Relaxed structures: P-4m2 AlInP2(100) [zincblende (110)] on P63/mmc BN(0001)

4 cells of AlInP2(100) on 16 of BN(0001), with [01-1] along [5-4-10]; the film is strained by +0.3% and −5.0% in the plane and +1.7% along its normal. The learned potential PET-MAD placed the film on the substrate, for up to three pairs of terminations. DFT then relaxed up to 6 Å on each side of the interface, with the rest of the substrate held and the rest of the film rigid, and the same atoms of each slab alone.

The strained slab of P-4m2 AlInP2(100) [zincblende (110)] alone (20 Al, 20 In and 40 P atoms), relaxed in r2SCAN+rVV10:
80
Lattice="-1.2511 6.5011 0 -12.5114 -4.3341 0 0 0 32" pbc="T T F"
P -7.323 -1.061 6.616
P -4.508 1.648 6.616
P -11.389 2.731 6.616
P -1.693 4.357 6.616
In -12.503 -4.136 7.189
In -9.687 -1.427 7.189
In -6.872 1.282 7.189
In -4.058 3.991 7.189
Al -6.58 -1.74 8.756
P -4.245 -1.314 8.825
P -11.126 -0.231 8.825
Al -3.765 0.969 8.756
P -1.429 1.395 8.825
Al -10.646 2.052 8.756
P -8.311 2.478 8.825
Al -0.95 3.678 8.756
P -7.461 -0.933 10.841
P -4.646 1.775 10.841
P -11.527 2.859 10.841
P -1.831 4.484 10.841
In -9.972 -1.168 10.878
In -0.275 0.458 10.878
In -7.157 1.541 10.878
In -4.341 4.25 10.878
Al -6.58 -1.741 12.891
P -4.254 -1.307 12.891
P -11.135 -0.223 12.891
Al -3.765 0.968 12.891
P -1.439 1.402 12.891
Al -10.646 2.051 12.891
P -8.32 2.485 12.891
Al -0.95 3.676 12.891
In -9.989 -1.159 14.926
P -7.483 -0.915 14.926
In -0.292 0.466 14.926
In -7.174 1.55 14.926
P -4.668 1.794 14.926
P -11.549 2.877 14.926
In -4.359 4.259 14.926
P -1.852 4.503 14.926
Al -6.58 -1.741 16.96
P -4.254 -1.307 16.96
P -11.135 -0.223 16.96
Al -3.765 0.968 16.96
P -1.439 1.402 16.96
Al -10.646 2.051 16.96
P -8.32 2.485 16.96
Al -0.95 3.676 16.96
In -9.989 -1.159 18.995
P -7.483 -0.915 18.995
In -0.292 0.466 18.995
In -7.174 1.55 18.995
P -4.668 1.794 18.995
P -11.549 2.877 18.995
In -4.359 4.259 18.995
P -1.852 4.503 18.995
Al -6.556 -1.745 20.997
Al -3.741 0.964 20.997
Al -10.622 2.047 20.997
Al -0.926 3.673 20.997
P -4.224 -1.318 21.061
P -11.106 -0.234 21.061
P -1.409 1.391 21.061
P -8.291 2.475 21.061
P -7.499 -0.9 23.001
P -4.684 1.809 23.001
P -11.565 2.893 23.001
P -1.869 4.518 23.001
In -10.008 -1.146 23.188
In -0.312 0.479 23.188
In -7.193 1.563 23.188
In -4.378 4.271 23.188
Al -6.294 -1.992 24.671
Al -3.479 0.717 24.671
Al -10.361 1.801 24.671
Al -0.664 3.426 24.671
P -4.159 -1.377 25.373
P -11.04 -0.293 25.373
P -1.344 1.332 25.373
P -8.225 2.416 25.373

The interface (20 Al, 96 B, 20 In, 96 N and 40 P atoms), relaxed in r2SCAN+rVV10:
272
Lattice="-1.2511 6.5011 0 -12.5114 -4.3341 0 0 0 51.84" pbc="T T F"
N -11.244 -3.611 6.547
B -12.495 -2.889 6.547
B -9.992 -2.889 6.547
N -12.495 -1.444 6.547
N -9.993 -1.444 6.547
N -7.49 -1.444 6.547
N -4.988 -1.444 6.547
B -11.244 -0.722 6.547
B -8.741 -0.722 6.547
B -6.239 -0.722 6.547
B -3.737 -0.722 6.547
N -11.244 0.723 6.547
N -8.742 0.723 6.547
N -6.239 0.723 6.547
N -3.737 0.723 6.547
N -1.235 0.723 6.547
B -12.495 1.445 6.547
B -9.992 1.445 6.547
B -7.49 1.445 6.547
B -4.988 1.445 6.547
B -2.486 1.445 6.547
N -9.993 2.89 6.547
N -7.49 2.89 6.547
N -4.988 2.89 6.547
N -2.486 2.89 6.547
B -8.741 3.612 6.547
B -6.239 3.612 6.547
B -3.737 3.612 6.547
B -1.234 3.612 6.547
N -3.737 5.057 6.547
N -1.235 5.057 6.547
B -2.486 5.779 6.547
B -11.27 -3.621 9.87
N -12.521 -2.898 9.87
N -10.019 -2.898 9.87
B -12.521 -1.454 9.87
B -10.019 -1.454 9.87
B -7.516 -1.454 9.87
B -5.014 -1.454 9.87
N -11.27 -0.731 9.87
N -8.768 -0.731 9.87
N -6.266 -0.731 9.87
N -3.763 -0.731 9.87
B -11.27 0.713 9.87
B -8.768 0.713 9.87
B -6.265 0.713 9.87
B -3.763 0.713 9.87
B -1.261 0.713 9.87
N -12.521 1.436 9.87
N -10.019 1.436 9.87
N -7.517 1.436 9.87
N -5.014 1.436 9.87
N -2.512 1.436 9.87
B -10.019 2.88 9.87
B -7.516 2.88 9.87
B -5.014 2.88 9.87
B -2.512 2.88 9.87
N -8.768 3.603 9.87
N -6.265 3.603 9.87
N -3.763 3.603 9.87
N -1.261 3.603 9.87
B -3.763 5.047 9.87
B -1.261 5.047 9.87
N -2.512 5.77 9.87
N -11.26 -3.612 13.239
B -12.511 -2.889 13.239
B -10.009 -2.889 13.239
N -12.511 -1.445 13.239
N -10.009 -1.445 13.239
N -7.507 -1.445 13.239
N -5.005 -1.445 13.239
B -11.26 -0.722 13.239
B -8.758 -0.722 13.239
B -6.256 -0.722 13.239
B -3.753 -0.722 13.239
N -11.26 0.722 13.239
N -8.758 0.722 13.239
N -6.256 0.722 13.239
N -3.753 0.722 13.239
N -1.251 0.722 13.239
B -12.511 1.445 13.239
B -10.009 1.445 13.239
B -7.507 1.445 13.239
B -5.005 1.445 13.239
B -2.502 1.445 13.239
N -10.009 2.889 13.239
N -7.507 2.889 13.239
N -5.005 2.889 13.239
N -2.502 2.889 13.239
B -8.758 3.612 13.239
B -6.256 3.612 13.239
B -3.753 3.612 13.239
B -1.251 3.612 13.239
N -3.753 5.056 13.239
N -1.251 5.056 13.239
B -2.502 5.779 13.239
B -11.26 -3.612 16.474
N -12.511 -2.889 16.474
N -10.009 -2.889 16.474
B -12.511 -1.445 16.474
B -10.009 -1.445 16.474
B -7.507 -1.445 16.474
B -5.005 -1.445 16.474
N -11.26 -0.722 16.474
N -8.758 -0.722 16.474
N -6.256 -0.722 16.474
N -3.753 -0.722 16.474
B -11.26 0.722 16.474
B -8.758 0.722 16.474
B -6.256 0.722 16.474
B -3.753 0.722 16.474
B -1.251 0.722 16.474
N -12.511 1.445 16.474
N -10.009 1.445 16.474
N -7.507 1.445 16.474
N -5.005 1.445 16.474
N -2.502 1.445 16.474
B -10.009 2.889 16.474
B -7.507 2.889 16.474
B -5.005 2.889 16.474
B -2.502 2.889 16.474
N -8.758 3.612 16.474
N -6.256 3.612 16.474
N -3.753 3.612 16.474
N -1.251 3.612 16.474
B -3.753 5.056 16.474
B -1.251 5.056 16.474
N -2.502 5.779 16.474
N -11.244 -3.61 19.818
B -12.495 -2.888 19.818
B -9.993 -2.888 19.817
N -12.495 -1.443 19.82
N -9.993 -1.443 19.818
N -7.49 -1.443 19.819
N -4.989 -1.443 19.82
B -11.244 -0.721 19.818
B -8.741 -0.721 19.819
B -6.24 -0.72 19.819
B -3.738 -0.721 19.819
N -11.244 0.723 19.819
N -8.742 0.724 19.819
N -6.24 0.724 19.818
N -3.739 0.724 19.819
N -1.235 0.724 19.819
B -12.496 1.446 19.818
B -9.993 1.446 19.818
B -7.491 1.446 19.818
B -4.989 1.447 19.818
B -2.487 1.446 19.818
N -9.993 2.891 19.819
N -7.49 2.891 19.82
N -4.988 2.891 19.818
N -2.486 2.891 19.819
B -8.742 3.613 19.818
B -6.239 3.613 19.818
B -3.737 3.614 19.818
B -1.235 3.613 19.818
N -3.738 5.058 19.819
N -1.235 5.058 19.819
B -2.486 5.78 19.818
B -11.242 -3.617 23.136
N -12.494 -2.893 23.136
N -9.992 -2.893 23.14
B -12.496 -1.449 23.146
B -9.991 -1.449 23.139
B -7.49 -1.448 23.139
N -8.741 -0.725 23.114
N -6.238 -0.727 23.148
B -11.244 0.719 23.148
B -8.74 0.718 23.133
B -6.238 0.718 23.14
B -3.737 0.718 23.149
B -1.233 0.719 23.15
N -12.494 1.44 23.123
N -7.49 1.441 23.131
N -4.987 1.44 23.126
B -7.491 2.885 23.149
B -4.986 2.883 23.131
B -2.486 2.886 23.143
N -3.737 3.607 23.107
B -3.736 5.05 23.14
B -1.233 5.053 23.143
B -4.988 -1.448 23.155
N -11.244 -0.727 23.158
N -3.736 -0.727 23.159
N -9.992 1.441 23.165
N -2.485 1.44 23.164
B -9.992 2.887 23.153
N -8.741 3.608 23.155
N -6.238 3.607 23.164
N -1.234 3.608 23.153
N -2.485 5.775 23.151
P -12.06 -4.078 26.529
P -9.242 -1.376 26.525
P -6.43 1.332 26.526
P -3.612 4.042 26.53
Al -11.39 -1.973 27.225
Al -1.697 -0.35 27.219
Al -8.578 0.731 27.222
Al -5.761 3.439 27.219
In -8.226 -2.217 28.72
In -5.413 0.493 28.719
In -12.295 1.578 28.721
In -2.597 3.205 28.724
P -5.712 -1.976 28.9
P -12.593 -0.89 28.905
P -2.898 0.736 28.902
P -9.78 1.816 28.904
P -12.13 -4.015 30.853
Al -11.651 -1.728 30.921
P -9.314 -1.309 30.852
Al -1.956 -0.102 30.92
Al -8.837 0.979 30.92
P -6.501 1.4 30.852
Al -6.024 3.688 30.919
P -3.688 4.112 30.855
In -8.201 -2.23 32.929
P -12.577 -0.902 32.928
In -5.386 0.479 32.929
P -2.88 0.723 32.928
In -12.268 1.562 32.929
P -9.761 1.806 32.928
In -2.571 3.187 32.929
P -6.946 4.515 32.928
P -12.163 -4.003 34.963
Al -11.674 -1.729 34.963
P -9.348 -1.295 34.963
Al -1.978 -0.103 34.963
Al -8.859 0.98 34.963
P -6.533 1.414 34.963
Al -6.044 3.689 34.963
P -3.718 4.123 34.963
In -8.201 -2.23 36.998
P -12.577 -0.902 36.998
In -5.386 0.479 36.998
P -2.88 0.723 36.998
In -12.268 1.562 36.998
P -9.761 1.806 36.998
In -2.571 3.187 36.998
P -6.946 4.515 36.998
P -12.163 -4.003 39.032
Al -11.674 -1.729 39.032
P -9.348 -1.295 39.032
Al -1.978 -0.103 39.032
Al -8.859 0.98 39.032
P -6.533 1.414 39.032
Al -6.044 3.689 39.032
P -3.718 4.123 39.032
In -8.176 -2.237 41.03
In -5.361 0.472 41.03
In -12.242 1.555 41.03
In -2.546 3.181 41.03
P -12.548 -0.918 41.082
P -2.852 0.707 41.082
P -9.733 1.79 41.082
P -6.918 4.499 41.082
P -12.146 -4.02 43.087
P -9.331 -1.311 43.087
P -6.516 1.398 43.087
P -3.7 4.106 43.087
Al -11.661 -1.745 43.157
Al -1.964 -0.12 43.157
Al -8.846 0.963 43.157
Al -6.03 3.672 43.157
In -7.882 -2.51 44.703
In -5.067 0.199 44.703
In -11.948 1.282 44.703
In -2.252 2.908 44.703
P -12.409 -1.051 45.298
P -2.712 0.574 45.298
P -9.593 1.657 45.298
P -6.778 4.366 45.298

The strained slab of P-4m2 AlInP2(100) [zincblende (110)] alone (20 Al, 20 In and 40 P atoms), relaxed in r2SCAN+rVV10:
80
Lattice="-1.2511 6.5011 0 -12.5114 -4.3341 0 0 0 32" pbc="T T F"
P -12.066 -4.084 6.628
P -9.251 -1.376 6.627
P -6.436 1.333 6.627
P -3.621 4.042 6.628
Al -11.389 -1.988 7.331
Al -1.692 -0.365 7.33
Al -8.573 0.719 7.33
Al -5.758 3.427 7.332
In -8.221 -2.226 8.81
In -5.406 0.484 8.81
In -12.286 1.567 8.811
In -2.591 3.192 8.81
P -5.711 -1.978 8.999
P -12.592 -0.894 9.001
P -2.896 0.73 8.999
P -9.777 1.813 8.999
P -12.133 -4.023 10.938
P -9.318 -1.312 10.938
P -6.503 1.396 10.938
P -3.688 4.104 10.938
Al -11.649 -1.741 11.002
Al -1.952 -0.116 11.002
Al -8.834 0.968 11.002
Al -6.02 3.676 11.002
In -8.201 -2.238 13.004
P -12.577 -0.911 13.004
In -5.386 0.47 13.004
P -2.88 0.715 13.004
In -12.268 1.554 13.004
P -9.762 1.798 13.004
In -2.571 3.179 13.004
P -6.947 4.507 13.004
P -12.163 -4.012 15.038
Al -11.674 -1.737 15.039
P -9.348 -1.303 15.038
Al -1.978 -0.112 15.039
Al -8.859 0.972 15.039
P -6.533 1.406 15.038
Al -6.044 3.681 15.039
P -3.718 4.115 15.038
In -8.201 -2.238 17.073
P -12.577 -0.911 17.073
In -5.386 0.47 17.073
P -2.88 0.715 17.073
In -12.268 1.554 17.073
P -9.762 1.798 17.073
In -2.571 3.179 17.073
P -6.947 4.507 17.073
P -12.163 -4.012 19.108
Al -11.674 -1.737 19.108
P -9.348 -1.303 19.108
Al -1.978 -0.112 19.108
Al -8.859 0.972 19.108
P -6.533 1.406 19.108
Al -6.044 3.681 19.108
P -3.718 4.115 19.108
In -8.176 -2.245 21.105
In -5.361 0.464 21.105
In -12.242 1.547 21.105
In -2.546 3.173 21.105
P -12.548 -0.927 21.157
P -2.852 0.699 21.157
P -9.733 1.782 21.157
P -6.918 4.491 21.157
P -12.146 -4.028 23.163
Al -11.661 -1.754 23.233
P -9.331 -1.319 23.163
Al -1.964 -0.128 23.233
Al -8.846 0.955 23.233
P -6.516 1.389 23.163
Al -6.031 3.664 23.233
P -3.701 4.098 23.163
In -7.882 -2.518 24.778
In -5.067 0.191 24.778
In -11.949 1.274 24.778
In -2.252 2.899 24.778
P -12.409 -1.06 25.373
P -2.712 0.566 25.373
P -9.594 1.649 25.373
P -6.778 4.358 25.373
